Relaxed point defects in Ge4SeS3 (P-1)

Each is one defect in a periodic cell, named by the atoms that it adds and removes. Nearby atoms may have rearranged, and its site needn't be the most stable one. Unless it was free, the lattice is the bulk crystal's, which may come from another functional.

Ru in place of one Ge atom (Ge31RuS24Se8), loosely relaxed in r2SCAN+rVV10:
64
Lattice="-11.5448 -0.063 -0.0002 -3.5137 2.8246 -10.6598 -3.4232 -11.3331 -0.0014" pbc="T T T"
Ru -7.029 -7.245 -10.252
Ge -16.114 -4.639 -9.453
Ge -5.675 1.136 -9.457
Ge -12.469 -7.502 -9.392
Ge -13.706 -1.898 -9.395
Ge -7.989 -1.78 -9.449
S -9.196 -7.799 -9.298
S -6.937 -5.009 -9.313
Ge -10.25 -4.645 -9.341
Ge -11.3 0.921 -9.307
S -14.802 -7.981 -9.113
S -4.56 -2.175 -9.087
S -13.705 0.481 -9.109
S -8.04 0.624 -9.08
S -12.621 -5.095 -9.024
S -10.358 -2.222 -9.041
Se -6.334 -7.805 -7.798
S -15.565 -5.107 -7.108
S -5.137 0.677 -7.118
S -9.7 -5.098 -7.024
Se -7.446 -2.257 -6.982
Se -11.98 -7.912 -6.914
Ge -15.554 -7.521 -6.886
Ge -9.439 -7.497 -6.855
Ge -7.305 -4.827 -6.883
Se -13.255 -2.256 -6.89
S -10.858 0.556 -6.936
Ge -2.781 1.18 -6.891
Ge -13.199 -4.797 -6.682
Ge -10.742 -1.854 -6.671
Ge -4.973 -1.73 -6.743
Ge -8.463 0.905 -6.704
Ge -5.341 -3.863 -3.959
Ge -8.827 -1.153 -4
Ge -13.515 -6.802 -3.875
Ge -7.762 -6.778 -3.898
Ge -3.074 -1.033 -3.916
Ge -15.707 -9.537 -3.804
Ge -10.019 -9.504 -3.843
Ge -11.144 -3.784 -3.849
Se -5.247 -6.395 -3.681
Se -6.347 -0.696 -3.707
Se -11.037 -6.321 -3.634
S -8.746 -3.537 -3.63
S -2.966 -3.444 -3.626
S -7.647 -9.158 -3.531
Se -12.132 -0.679 -3.487
S -13.397 -9.185 -3.374
S -13.912 -6.283 -1.551
S -5.845 -3.544 -1.598
S -9.171 -0.789 -1.586
S -3.529 -0.694 -1.556
S -8.173 -6.374 -1.546
S -10.594 -9.228 -1.447
S -4.685 -9.138 -1.413
S -11.619 -3.378 -1.445
Ge -8.233 -3.967 -1.265
Ge -2.474 -3.797 -1.24
Ge -5.892 -1.147 -1.205
Ge -12.94 -9.831 -1.068
Ge -7.12 -9.629 -1.14
Ge -10.571 -6.799 -1.138
Ge -4.734 -6.666 -1.129
Ge -11.472 -0.964 -1.027

Ru in place of one Ge atom (Ge31RuS24Se8, charge +2, atomic moments summing to 1.6 μB), relaxed in r2SCAN+rVV10:
64
Lattice="-11.5448 -0.063 -0.0002 -3.5137 2.8246 -10.6598 -3.4232 -11.3331 -0.0014" pbc="T T T"
Ge -12.794 -7.233 -9.642
Ge -13.973 -1.696 -9.616
Ge -7.965 -1.793 -9.485
Ge -10.269 -4.568 -9.449
Ge -15.963 -4.767 -9.348
Ge -5.527 0.907 -9.341
Ge -11.51 1.147 -9.336
S -8.699 -8.039 -9.104
S -6.679 -5.479 -9.106
S -12.68 -4.909 -9.073
S -4.667 -2.273 -9.093
S -10.34 -2.173 -9.098
S -7.937 0.604 -9.086
Ru -6.339 -7.835 -9.014
S -13.911 0.983 -8.957
S -15.315 -7.829 -8.922
Se -12.05 -7.823 -7.17
S -9.663 -5.16 -7.097
Se -13.326 -2.032 -7.1
Se -7.486 -2.344 -6.999
S -10.896 0.658 -7.03
Ge -9.558 -7.519 -6.876
S -15.491 -5.03 -6.933
S -5.142 0.489 -6.944
Ge -7.318 -4.85 -6.848
Ge -8.522 1.007 -6.766
Se -6.34 -7.835 -6.68
Ge -13.143 -4.566 -6.676
Ge -5.009 -1.921 -6.687
Ge -10.805 -1.739 -6.745
Ge -2.841 0.86 -6.555
Ge -15.36 -7.366 -6.447
Ge -15.7 -9.568 -3.987
Ge -13.462 -6.816 -3.961
Ge -11.087 -3.855 -3.964
Ge -5.35 -3.826 -3.975
Ge -8.834 -1.13 -4.001
Ge -3.069 -1.086 -3.986
Ge -9.943 -9.523 -3.943
Ge -7.773 -6.734 -3.873
Se -12.116 -0.757 -3.774
S -13.327 -9.198 -3.672
Se -10.984 -6.383 -3.736
Se -5.241 -6.349 -3.71
S -8.721 -3.529 -3.678
S -2.963 -3.478 -3.697
Se -6.353 -0.699 -3.717
S -7.599 -9.153 -3.585
S -4.658 -9.21 -1.628
S -13.888 -6.413 -1.626
S -11.616 -3.514 -1.581
S -5.831 -3.533 -1.597
S -9.271 -0.709 -1.64
S -3.483 -0.706 -1.623
S -10.511 -9.158 -1.545
S -8.148 -6.348 -1.528
Ge -7.012 -9.651 -1.285
Ge -12.889 -9.638 -1.326
Ge -8.225 -3.899 -1.301
Ge -2.471 -3.905 -1.321
Ge -11.662 -1.103 -1.289
Ge -4.706 -6.819 -1.241
Ge -10.536 -6.745 -1.225
Ge -5.866 -1.14 -1.228

Ru in place of one Ge atom (Ge31RuS24Se8, charge +4), loosely relaxed in r2SCAN+rVV10:
64
Lattice="-11.5448 -0.063 -0.0002 -3.5137 2.8246 -10.6598 -3.4232 -11.3331 -0.0014" pbc="T T T"
Ge -14.131 -1.719 -9.928
Ge -12.868 -7.203 -9.6
Ge -10.401 -4.5 -9.572
Ge -7.981 -1.874 -9.459
Ge -15.899 -4.793 -9.368
S -6.644 -5.561 -9.293
Ge -5.512 0.774 -9.313
Ge -11.505 1.181 -9.289
S -8.656 -8.155 -9.125
S -4.741 -2.343 -9.147
S -10.356 -2.149 -9.066
S -12.735 -4.889 -8.968
S -7.903 0.5 -9.01
Ru -6.325 -7.865 -8.931
S -13.91 1.023 -8.949
S -15.306 -7.811 -8.784
Ge -7.377 -4.992 -7.189
Se -13.372 -1.934 -7.221
Se -11.986 -7.886 -7.135
S -9.642 -5.278 -7.135
Ge -9.547 -7.607 -6.984
S -10.874 0.666 -6.991
S -15.546 -4.951 -6.896
Se -7.47 -2.557 -6.927
S -5.109 0.371 -6.947
Se -6.49 -7.537 -6.651
Ge -4.972 -2.043 -6.705
Ge -10.86 -1.719 -6.709
Ge -8.509 0.95 -6.7
Ge -13.23 -4.433 -6.56
Ge -2.791 0.641 -6.597
Ge -15.49 -7.22 -6.22
Ge -15.666 -9.535 -4.006
Ge -9.866 -9.515 -3.962
Ge -13.436 -6.828 -3.973
Ge -8.823 -1.111 -3.983
Ge -3.076 -1.033 -3.955
Ge -11.076 -3.82 -3.934
Ge -5.391 -3.745 -3.931
Ge -7.785 -6.751 -3.808
Se -12.11 -0.724 -3.775
S -13.281 -9.17 -3.694
Se -10.991 -6.342 -3.725
Se -5.269 -6.28 -3.689
S -2.983 -3.43 -3.703
Se -6.341 -0.677 -3.693
S -7.542 -9.152 -3.567
S -8.726 -3.52 -3.643
S -13.903 -6.387 -1.685
S -4.62 -9.193 -1.647
S -10.47 -9.115 -1.55
S -9.253 -0.658 -1.635
S -3.464 -0.698 -1.6
S -8.165 -6.33 -1.464
S -11.654 -3.465 -1.547
S -5.848 -3.497 -1.55
Ge -12.857 -9.591 -1.335
Ge -6.978 -9.643 -1.264
Ge -2.528 -3.869 -1.342
Ge -8.234 -3.848 -1.263
Ge -11.648 -1.02 -1.276
Ge -4.695 -6.821 -1.247
Ge -10.532 -6.738 -1.226
Ge -5.86 -1.098 -1.191

Ru in place of one Ge atom (Ge31RuS24Se8, charge -2), loosely relaxed in r2SCAN+rVV10:
64
Lattice="-11.5448 -0.063 -0.0002 -3.5137 2.8246 -10.6598 -3.4232 -11.3331 -0.0014" pbc="T T T"
Ru -7.157 -7.302 -10.247
Ge -16.066 -4.625 -9.519
Ge -13.749 -1.909 -9.434
Ge -8.019 -1.788 -9.432
Ge -5.791 1.201 -9.438
Ge -12.403 -7.585 -9.349
S -6.914 -5.016 -9.326
Ge -10.205 -4.7 -9.34
Ge -11.363 0.894 -9.332
S -14.854 -8.029 -9.121
S -9.471 -7.813 -9.118
S -4.595 -2.158 -9.09
S -13.768 0.457 -9.104
S -12.569 -5.163 -9.039
S -10.369 -2.27 -9.03
S -8.146 0.597 -9.028
Se -6.442 -7.834 -7.789
S -15.533 -5.163 -7.147
S -5.187 0.661 -7.102
S -9.69 -5.111 -7.01
Se -7.468 -2.277 -6.97
Ge -15.615 -7.568 -6.908
Ge -7.284 -4.854 -6.914
Se -13.283 -2.312 -6.915
S -10.952 0.501 -6.943
Ge -2.835 1.162 -6.875
Se -12.16 -7.94 -6.824
Ge -9.587 -7.533 -6.744
Ge -13.185 -4.852 -6.7
Ge -10.79 -1.898 -6.669
Ge -5.005 -1.731 -6.741
Ge -8.58 0.873 -6.65
Ge -7.614 -6.722 -3.979
Ge -9.845 -9.449 -3.94
Ge -13.446 -6.87 -3.882
Ge -5.311 -3.807 -3.949
Ge -8.892 -1.064 -3.883
Ge -3.055 -0.984 -3.897
Ge -15.601 -9.492 -3.813
Ge -11.159 -3.809 -3.811
Se -6.36 -0.689 -3.773
S -7.409 -9.119 -3.734
Se -10.961 -6.344 -3.66
Se -5.126 -6.332 -3.71
S -8.771 -3.5 -3.655
S -2.963 -3.387 -3.613
Se -12.119 -0.65 -3.477
S -13.331 -9.167 -3.322
S -10.118 -9.259 -1.63
S -8.028 -6.336 -1.623
S -5.868 -3.475 -1.604
S -3.583 -0.586 -1.574
S -13.858 -6.27 -1.537
S -9.149 -0.819 -1.501
S -4.699 -9.122 -1.43
S -11.645 -3.384 -1.433
Ge -7.223 -9.487 -1.324
Ge -8.237 -3.932 -1.314
Ge -5.952 -1.046 -1.279
Ge -10.371 -6.968 -1.221
Ge -2.457 -3.806 -1.224
Ge -4.674 -6.678 -1.137
Ge -11.432 -0.853 -1.002
Ge -13.061 -9.776 -0.585

Ru in place of one Ge atom (Ge31RuS24Se8, charge -1, atomic moments summing to 0.8 μB), loosely relaxed in r2SCAN+rVV10:
64
Lattice="-11.5448 -0.063 -0.0002 -3.5137 2.8246 -10.6598 -3.4232 -11.3331 -0.0014" pbc="T T T"
Ru -7.118 -7.265 -10.236
Ge -16.115 -4.647 -9.501
Ge -12.448 -7.537 -9.382
Ge -13.712 -1.913 -9.42
Ge -8.005 -1.792 -9.433
Ge -5.748 1.157 -9.443
S -6.939 -5.009 -9.316
Ge -10.227 -4.682 -9.334
Ge -11.336 0.906 -9.328
S -9.353 -7.834 -9.198
S -14.831 -7.998 -9.133
S -4.563 -2.192 -9.103
S -13.74 0.465 -9.111
S -12.597 -5.122 -9.026
S -10.362 -2.254 -9.03
S -8.102 0.601 -9.049
Se -6.393 -7.824 -7.796
S -15.555 -5.133 -7.145
S -5.155 0.644 -7.114
S -9.697 -5.12 -7.013
Se -7.454 -2.273 -6.972
Se -12.083 -7.926 -6.87
Ge -15.588 -7.542 -6.91
Ge -7.297 -4.847 -6.892
Se -13.269 -2.282 -6.901
S -10.914 0.532 -6.944
Ge -2.805 1.162 -6.884
Ge -9.525 -7.536 -6.799
Ge -4.982 -1.753 -6.75
Ge -13.2 -4.822 -6.688
Ge -10.767 -1.872 -6.667
Ge -8.531 0.89 -6.675
Ge -7.667 -6.742 -3.951
Ge -5.325 -3.825 -3.961
Ge -9.916 -9.449 -3.873
Ge -13.468 -6.849 -3.856
Ge -8.868 -1.089 -3.928
Ge -3.068 -1.001 -3.917
Ge -15.635 -9.511 -3.79
Ge -11.153 -3.792 -3.824
Se -6.359 -0.678 -3.75
S -7.49 -9.134 -3.663
Se -5.169 -6.355 -3.707
Se -10.991 -6.324 -3.636
S -8.762 -3.503 -3.636
S -2.964 -3.41 -3.627
Se -12.131 -0.66 -3.476
S -13.352 -9.182 -3.28
S -8.071 -6.352 -1.594
S -5.851 -3.498 -1.609
S -3.563 -0.628 -1.579
S -10.293 -9.233 -1.544
S -13.891 -6.265 -1.54
S -9.172 -0.804 -1.526
S -4.706 -9.122 -1.414
S -11.638 -3.373 -1.435
Ge -7.177 -9.539 -1.268
Ge -8.222 -3.953 -1.292
Ge -5.927 -1.083 -1.261
Ge -10.432 -6.906 -1.174
Ge -2.473 -3.79 -1.238
Ge -4.712 -6.653 -1.142
Ge -11.474 -0.916 -1.003
Ge -13.024 -9.833 -0.806

Ru in place of one Ge atom (Ge31RuS24Se8, charge +1, atomic moments summing to 0.8 μB), loosely relaxed in r2SCAN+rVV10:
64
Lattice="-11.5448 -0.063 -0.0002 -3.5137 2.8246 -10.6598 -3.4232 -11.3331 -0.0014" pbc="T T T"
Ru -7.055 -7.232 -10.228
Ge -8.001 -1.789 -9.451
Ge -5.684 1.112 -9.452
Ge -12.47 -7.494 -9.378
Ge -16.1 -4.633 -9.442
Ge -13.699 -1.894 -9.376
S -9.218 -7.803 -9.319
S -6.941 -4.998 -9.327
Ge -10.251 -4.649 -9.338
Ge -11.297 0.92 -9.291
S -14.799 -7.974 -9.103
S -4.554 -2.174 -9.086
S -13.702 0.49 -9.098
S -8.053 0.615 -9.077
S -12.618 -5.09 -9.01
S -10.367 -2.228 -9.031
Se -6.348 -7.797 -7.818
S -15.562 -5.1 -7.082
S -5.15 0.665 -7.104
S -9.687 -5.11 -7.006
Se -7.455 -2.267 -6.976
Se -11.973 -7.907 -6.891
Ge -15.554 -7.503 -6.877
Ge -9.437 -7.499 -6.9
Ge -7.298 -4.826 -6.917
Se -13.261 -2.244 -6.866
S -10.864 0.563 -6.914
Ge -2.799 1.178 -6.881
Ge -13.192 -4.784 -6.664
Ge -10.748 -1.848 -6.661
Ge -4.978 -1.743 -6.738
Ge -8.468 0.902 -6.7
Ge -5.332 -3.87 -3.966
Ge -8.832 -1.152 -3.992
Ge -10.003 -9.517 -3.856
Ge -13.511 -6.789 -3.874
Ge -7.748 -6.792 -3.914
Ge -3.078 -1.034 -3.919
Ge -15.696 -9.538 -3.795
Ge -11.137 -3.785 -3.848
Se -5.234 -6.41 -3.698
Se -6.35 -0.707 -3.72
S -7.624 -9.169 -3.556
Se -11.033 -6.319 -3.622
S -8.744 -3.53 -3.632
S -2.959 -3.445 -3.636
Se -12.136 -0.679 -3.49
S -13.39 -9.174 -3.383
S -8.165 -6.382 -1.565
S -13.915 -6.278 -1.552
S -5.839 -3.552 -1.602
S -9.185 -0.775 -1.58
S -3.536 -0.693 -1.559
S -10.588 -9.226 -1.46
S -4.684 -9.142 -1.408
S -11.62 -3.38 -1.446
Ge -8.225 -3.967 -1.269
Ge -7.125 -9.632 -1.157
Ge -2.478 -3.788 -1.25
Ge -5.898 -1.153 -1.211
Ge -12.929 -9.815 -1.082
Ge -10.559 -6.8 -1.137
Ge -4.729 -6.657 -1.15
Ge -11.486 -0.977 -1.034

Ru in place of one Ge atom (Ge31RuS24Se8, charge +3, atomic moments summing to 0.8 μB), loosely relaxed in r2SCAN+rVV10:
64
Lattice="-11.5448 -0.063 -0.0002 -3.5137 2.8246 -10.6598 -3.4232 -11.3331 -0.0014" pbc="T T T"
Ge -12.81 -7.207 -9.662
Ge -14.009 -1.729 -9.699
Ge -10.324 -4.524 -9.528
Ge -7.963 -1.825 -9.481
Ge -15.914 -4.794 -9.348
Ge -5.528 0.845 -9.334
Ge -11.501 1.157 -9.308
S -6.656 -5.526 -9.204
S -8.69 -8.095 -9.125
S -4.686 -2.312 -9.107
S -10.332 -2.157 -9.079
S -7.927 0.559 -9.056
Ru -6.332 -7.858 -8.981
S -12.695 -4.889 -9.03
S -13.915 1 -8.951
S -15.316 -7.821 -8.876
Se -12.013 -7.84 -7.176
S -9.632 -5.218 -7.128
Se -13.345 -1.977 -7.129
Ge -7.338 -4.938 -7.033
Se -7.468 -2.464 -6.964
S -10.888 0.672 -7.008
Ge -9.544 -7.569 -6.931
S -15.515 -5 -6.908
S -5.153 0.437 -6.93
Se -6.402 -7.729 -6.664
Ge -4.984 -1.983 -6.689
Ge -10.825 -1.72 -6.722
Ge -8.513 0.996 -6.739
Ge -13.168 -4.503 -6.623
Ge -2.871 0.835 -6.58
Ge -15.402 -7.32 -6.384
Ge -15.685 -9.56 -3.994
Ge -13.446 -6.829 -3.975
Ge -11.078 -3.857 -3.954
Ge -5.366 -3.785 -3.952
Ge -8.827 -1.135 -3.996
Ge -3.059 -1.046 -3.973
Ge -9.921 -9.514 -3.933
Ge -7.781 -6.729 -3.834
Se -12.106 -0.75 -3.774
S -13.305 -9.196 -3.685
Se -10.977 -6.381 -3.735
Se -5.252 -6.312 -3.704
S -8.714 -3.537 -3.675
S -2.97 -3.435 -3.712
Se -6.347 -0.692 -3.711
S -7.586 -9.14 -3.552
S -13.89 -6.4 -1.655
S -4.645 -9.198 -1.634
S -11.616 -3.507 -1.572
S -5.838 -3.513 -1.578
S -9.261 -0.703 -1.641
S -3.479 -0.699 -1.621
S -10.5 -9.15 -1.532
S -8.157 -6.334 -1.493
Ge -12.883 -9.632 -1.333
Ge -6.993 -9.648 -1.264
Ge -4.7 -6.813 -1.252
Ge -8.235 -3.87 -1.292
Ge -2.478 -3.891 -1.338
Ge -11.651 -1.089 -1.283
Ge -10.542 -6.741 -1.223
Ge -5.87 -1.12 -1.22

Ru in place of one Ge atom (Ge31RuS24Se8, charge +1, atomic moments summing to 0.8 μB), loosely relaxed in HSE06:
64
Lattice="-11.5448 -0.063 -0.0002 -3.5137 2.8246 -10.6598 -3.4232 -11.3331 -0.0014" pbc="T T T"
Ru -7.062 -7.23 -10.237
Ge -5.687 1.117 -9.467
Ge -12.472 -7.49 -9.369
S -6.947 -5.022 -9.355
Ge -16.11 -4.636 -9.449
Ge -13.709 -1.889 -9.364
Ge -8.002 -1.779 -9.43
S -9.2 -7.8 -9.345
Ge -10.254 -4.645 -9.346
Ge -11.302 0.929 -9.298
S -14.798 -7.975 -9.091
S -4.562 -2.177 -9.08
S -13.7 0.494 -9.094
S -8.057 0.627 -9.082
S -12.617 -5.086 -9.01
S -10.366 -2.231 -9.031
Se -6.35 -7.8 -7.858
S -15.581 -5.103 -7.102
S -5.153 0.68 -7.129
Ge -9.413 -7.497 -6.957
S -9.666 -5.12 -7.034
Ge -7.284 -4.841 -6.969
Se -7.459 -2.281 -6.976
Se -11.938 -7.901 -6.91
Ge -15.578 -7.504 -6.88
Se -13.267 -2.242 -6.872
S -10.852 0.559 -6.936
Ge -2.805 1.188 -6.888
Ge -13.212 -4.78 -6.678
Ge -10.751 -1.842 -6.673
Ge -4.984 -1.725 -6.745
Ge -8.466 0.9 -6.719
Ge -8.823 -1.159 -3.987
Ge -13.504 -6.791 -3.856
Ge -7.743 -6.8 -3.891
Ge -5.326 -3.876 -3.949
Ge -3.078 -1.048 -3.907
Ge -15.698 -9.533 -3.794
Ge -10.006 -9.519 -3.827
Ge -11.141 -3.773 -3.817
Se -5.23 -6.416 -3.684
Se -6.343 -0.709 -3.7
Se -11.03 -6.309 -3.599
S -8.752 -3.529 -3.599
S -2.96 -3.453 -3.625
S -7.634 -9.17 -3.516
Se -12.134 -0.677 -3.466
S -13.397 -9.174 -3.346
S -8.166 -6.381 -1.562
S -5.829 -3.564 -1.597
S -9.183 -0.776 -1.584
S -3.536 -0.702 -1.556
S -13.913 -6.27 -1.547
S -10.608 -9.226 -1.438
S -4.688 -9.14 -1.43
S -11.628 -3.352 -1.426
Ge -8.214 -3.971 -1.26
Ge -4.724 -6.662 -1.154
Ge -2.488 -3.786 -1.249
Ge -5.894 -1.165 -1.211
Ge -12.93 -9.825 -1.082
Ge -7.114 -9.642 -1.145
Ge -10.556 -6.796 -1.141
Ge -11.483 -0.974 -1.046

Ru in place of one Ge atom (Ge31RuS24Se8), loosely relaxed in HSE06:
64
Lattice="-11.5448 -0.063 -0.0002 -3.5137 2.8246 -10.6598 -3.4232 -11.3331 -0.0014" pbc="T T T"
Ru -7.028 -7.245 -10.256
Ge -16.128 -4.644 -9.459
Ge -5.677 1.146 -9.465
Ge -12.472 -7.503 -9.385
Ge -13.712 -1.897 -9.388
Ge -7.99 -1.769 -9.422
S -9.176 -7.792 -9.319
S -6.943 -5.032 -9.33
Ge -10.255 -4.639 -9.35
Ge -11.305 0.925 -9.316
S -14.803 -7.987 -9.115
S -4.567 -2.182 -9.084
S -13.703 0.479 -9.116
S -8.045 0.637 -9.087
S -12.622 -5.094 -9.031
S -10.356 -2.222 -9.045
Se -6.334 -7.807 -7.845
S -15.576 -5.11 -7.13
S -9.687 -5.098 -7.061
S -5.139 0.69 -7.142
Se -7.452 -2.26 -6.983
S -10.855 0.55 -6.962
Se -11.964 -7.905 -6.941
Ge -15.574 -7.522 -6.906
Ge -9.425 -7.493 -6.899
Ge -7.292 -4.838 -6.921
Se -13.26 -2.253 -6.901
Ge -2.785 1.193 -6.915
Ge -4.98 -1.711 -6.754
Ge -13.214 -4.792 -6.705
Ge -10.748 -1.849 -6.689
Ge -8.47 0.906 -6.725
Ge -8.818 -1.165 -4
Ge -13.508 -6.801 -3.858
Ge -7.755 -6.785 -3.868
Ge -5.33 -3.872 -3.941
Ge -3.075 -1.049 -3.902
Ge -15.706 -9.532 -3.79
Ge -10.018 -9.51 -3.812
Ge -11.143 -3.776 -3.822
Se -5.239 -6.405 -3.654
Se -6.342 -0.703 -3.692
Se -11.031 -6.313 -3.614
S -8.751 -3.538 -3.602
S -2.963 -3.449 -3.608
S -7.653 -9.16 -3.483
Se -12.131 -0.677 -3.458
S -13.402 -9.183 -3.339
S -5.836 -3.554 -1.593
S -9.174 -0.788 -1.593
S -3.534 -0.701 -1.551
S -8.176 -6.37 -1.537
S -13.908 -6.273 -1.546
S -10.617 -9.23 -1.426
S -4.683 -9.138 -1.423
S -11.624 -3.351 -1.428
Ge -8.223 -3.968 -1.254
Ge -2.482 -3.792 -1.232
Ge -5.892 -1.16 -1.204
Ge -12.934 -9.838 -1.071
Ge -7.106 -9.641 -1.117
Ge -10.57 -6.795 -1.138
Ge -4.722 -6.669 -1.123
Ge -11.471 -0.968 -1.038

Ru in place of one Ge atom (Ge31RuS24Se8, charge -1, atomic moments summing to 0.8 μB), loosely relaxed in HSE06:
64
Lattice="-11.5448 -0.063 -0.0002 -3.5137 2.8246 -10.6598 -3.4232 -11.3331 -0.0014" pbc="T T T"
Ru -7.125 -7.268 -10.241
Ge -16.126 -4.646 -9.5
Ge -12.452 -7.534 -9.383
Ge -13.722 -1.914 -9.411
Ge -8.004 -1.778 -9.411
Ge -5.753 1.161 -9.444
S -6.946 -5.034 -9.335
Ge -10.233 -4.677 -9.342
Ge -11.34 0.913 -9.338
S -9.347 -7.829 -9.215
S -14.829 -7.999 -9.14
S -4.575 -2.195 -9.092
S -13.734 0.462 -9.115
S -12.598 -5.119 -9.032
S -10.358 -2.254 -9.033
S -8.107 0.614 -9.049
Se -6.394 -7.828 -7.843
S -15.569 -5.132 -7.163
S -5.159 0.659 -7.13
S -9.688 -5.12 -7.045
Se -7.459 -2.282 -6.979
S -10.91 0.531 -6.97
Se -12.079 -7.921 -6.895
Ge -15.607 -7.542 -6.935
Ge -7.292 -4.863 -6.931
Se -13.271 -2.282 -6.912
Ge -2.811 1.177 -6.907
Ge -9.525 -7.53 -6.835
Ge -4.991 -1.733 -6.753
Ge -13.214 -4.821 -6.71
Ge -10.77 -1.863 -6.685
Ge -8.537 0.894 -6.689
Ge -9.898 -9.452 -3.85
Ge -7.655 -6.755 -3.929
Ge -5.312 -3.833 -3.947
Ge -8.856 -1.096 -3.924
Ge -3.069 -1.016 -3.903
Ge -15.64 -9.503 -3.781
Ge -13.461 -6.856 -3.837
Ge -11.154 -3.782 -3.8
Se -5.159 -6.36 -3.682
Se -6.351 -0.682 -3.734
S -7.484 -9.14 -3.624
Se -10.985 -6.319 -3.621
S -8.767 -3.497 -3.602
S -2.959 -3.413 -3.608
Se -12.129 -0.655 -3.448
S -13.363 -9.186 -3.241
S -8.064 -6.352 -1.593
S -5.84 -3.504 -1.607
S -3.568 -0.635 -1.574
S -10.283 -9.242 -1.53
S -13.891 -6.254 -1.536
S -9.177 -0.802 -1.526
S -4.712 -9.123 -1.427
S -11.644 -3.337 -1.419
Ge -8.208 -3.958 -1.28
Ge -5.924 -1.092 -1.256
Ge -7.168 -9.551 -1.245
Ge -10.419 -6.912 -1.183
Ge -2.482 -3.781 -1.229
Ge -4.705 -6.661 -1.134
Ge -11.476 -0.922 -1.015
Ge -13.022 -9.843 -0.814

Ru in place of one Ge atom (Ge31RuS24Se8, charge -2), loosely relaxed in HSE06:
64
Lattice="-11.5448 -0.063 -0.0002 -3.5137 2.8246 -10.6598 -3.4232 -11.3331 -0.0014" pbc="T T T"
Ru -7.162 -7.306 -10.253
Ge -16.088 -4.613 -9.511
Ge -12.412 -7.577 -9.35
Ge -13.756 -1.909 -9.424
Ge -8.02 -1.776 -9.413
Ge -5.802 1.207 -9.432
S -6.923 -5.043 -9.346
Ge -10.208 -4.7 -9.345
Ge -11.369 0.901 -9.341
S -14.849 -8.026 -9.119
S -9.467 -7.808 -9.126
S -4.604 -2.154 -9.076
S -13.763 0.454 -9.104
S -12.57 -5.157 -9.041
S -10.365 -2.276 -9.03
S -8.153 0.609 -9.024
Se -6.442 -7.844 -7.839
S -15.551 -5.159 -7.159
S -5.192 0.678 -7.112
S -9.685 -5.113 -7.037
Ge -7.283 -4.872 -6.951
Se -7.471 -2.287 -6.98
S -10.951 0.499 -6.967
Ge -15.637 -7.564 -6.923
Se -13.283 -2.309 -6.927
Ge -2.841 1.174 -6.89
Se -12.161 -7.932 -6.844
Ge -9.592 -7.528 -6.768
Ge -13.2 -4.848 -6.719
Ge -10.788 -1.892 -6.684
Ge -5.016 -1.709 -6.74
Ge -8.59 0.88 -6.658
Ge -7.608 -6.734 -3.958
Ge -9.825 -9.452 -3.915
Ge -13.44 -6.878 -3.876
Ge -5.302 -3.816 -3.94
Ge -8.883 -1.072 -3.867
Ge -3.056 -0.992 -3.883
Ge -15.606 -9.483 -3.814
Ge -11.159 -3.805 -3.787
Se -6.355 -0.694 -3.761
S -7.4 -9.123 -3.706
Se -10.954 -6.345 -3.651
Se -5.12 -6.34 -3.692
S -8.774 -3.496 -3.623
S -2.959 -3.389 -3.597
Se -12.113 -0.645 -3.452
S -13.344 -9.17 -3.309
S -10.097 -9.269 -1.615
S -8.024 -6.338 -1.62
S -5.859 -3.479 -1.608
S -3.589 -0.589 -1.571
S -13.855 -6.266 -1.542
S -9.15 -0.824 -1.492
S -4.699 -9.127 -1.449
S -11.647 -3.346 -1.423
Ge -7.202 -9.494 -1.309
Ge -8.225 -3.94 -1.306
Ge -5.947 -1.057 -1.279
Ge -10.359 -6.978 -1.227
Ge -2.458 -3.803 -1.22
Ge -4.666 -6.689 -1.137
Ge -11.426 -0.853 -1.015
Ge -13.055 -9.781 -0.589

Ru in place of one Ge atom (Ge31RuS24Se8, charge +2, atomic moments summing to 1.6 μB), loosely relaxed in HSE06:
64
Lattice="-11.5448 -0.063 -0.0002 -3.5137 2.8246 -10.6598 -3.4232 -11.3331 -0.0014" pbc="T T T"
Ge -12.806 -7.225 -9.625
Ge -13.982 -1.696 -9.597
Ge -10.275 -4.56 -9.455
Ge -7.967 -1.781 -9.477
Ge -15.96 -4.784 -9.357
Ge -5.527 0.918 -9.343
Ge -11.546 1.158 -9.338
S -8.657 -8.04 -9.075
S -6.671 -5.504 -9.086
S -12.681 -4.903 -9.069
S -4.674 -2.286 -9.087
S -10.337 -2.171 -9.083
S -7.937 0.613 -9.08
Ru -6.319 -7.839 -8.984
S -13.94 0.991 -8.951
S -15.324 -7.822 -8.909
Se -12.056 -7.817 -7.169
S -9.664 -5.159 -7.12
Se -13.338 -2.028 -7.094
S -10.896 0.669 -7.052
Se -7.486 -2.349 -7.002
S -5.136 0.492 -6.955
Ge -9.559 -7.514 -6.88
S -15.5 -5.035 -6.943
Ge -7.321 -4.851 -6.849
Ge -8.524 1.01 -6.768
Se -6.352 -7.827 -6.676
Ge -13.157 -4.563 -6.686
Ge -5.009 -1.914 -6.686
Ge -10.818 -1.722 -6.745
Ge -2.841 0.868 -6.568
Ge -15.366 -7.363 -6.464
Ge -15.694 -9.571 -3.985
Ge -13.455 -6.823 -3.957
Ge -11.084 -3.852 -3.954
Ge -5.345 -3.834 -3.971
Ge -8.836 -1.137 -4.008
Ge -3.07 -1.094 -3.988
Ge -9.936 -9.523 -3.932
Ge -7.77 -6.738 -3.866
Se -12.123 -0.758 -3.769
S -13.33 -9.194 -3.658
Se -10.983 -6.379 -3.72
Se -5.236 -6.36 -3.718
S -8.721 -3.529 -3.662
S -2.965 -3.477 -3.687
Se -6.35 -0.708 -3.72
S -7.596 -9.151 -3.573
S -9.264 -0.712 -1.655
S -4.66 -9.208 -1.647
S -13.888 -6.409 -1.638
S -11.612 -3.517 -1.582
S -5.827 -3.534 -1.606
S -3.477 -0.705 -1.638
S -10.509 -9.162 -1.549
S -8.152 -6.348 -1.531
Ge -7.004 -9.657 -1.29
Ge -12.879 -9.648 -1.328
Ge -4.7 -6.82 -1.258
Ge -8.218 -3.906 -1.304
Ge -2.466 -3.909 -1.324
Ge -11.648 -1.109 -1.3
Ge -10.533 -6.752 -1.232
Ge -5.857 -1.143 -1.245
